Relaxed structures: PtSe2 on ZrSe2

In the stack, the two sheets are strained by up to about 3% to share a cell.

The stack (Pt7Se28Zr7), relaxed in r2SCAN+rVV10:
42
Lattice="9.9034 0 0 -4.9517 8.5766 0 0 0 23.1755" pbc="T T F"
Se 4.244 0.816 6.976
Se 0.708 2.041 6.976
Se 7.074 3.268 6.976
Se 3.536 4.493 6.976
Se 0 5.717 6.977
Se -3.538 6.943 6.975
Se 2.831 8.168 6.976
Zr 0 0 8.567
Zr 6.367 1.224 8.567
Zr 2.829 2.451 8.567
Zr -0.708 3.675 8.565
Zr 5.66 4.902 8.568
Zr 2.123 6.126 8.566
Zr -1.415 7.352 8.567
Se 4.949 2.857 10.143
Se 2.123 0.405 10.16
Se 8.49 1.638 10.155
Se 1.413 4.082 10.162
Se -2.125 5.312 10.159
Se 4.243 6.535 10.163
Se 0.713 7.759 10.155
Se 2.431 5.48 13.549
Se 5.972 6.705 13.548
Se 8.089 0.572 13.553
Se 1.722 1.809 13.55
Se 5.265 3.031 13.563
Se -1.101 4.252 13.551
Se -0.402 7.929 13.554
Pt 0.311 0.17 14.846
Pt 3.846 1.395 14.849
Pt 7.385 2.621 14.849
Pt 1.017 3.846 14.85
Pt 4.554 5.072 14.847
Pt -1.813 6.295 14.849
Pt 1.725 7.521 14.849
Se 5.969 0.987 16.146
Se -0.396 2.212 16.146
Se 3.14 3.438 16.147
Se 6.676 4.662 16.146
Se 0.309 5.887 16.148
Se 3.846 7.114 16.146
Se -2.52 8.337 16.145
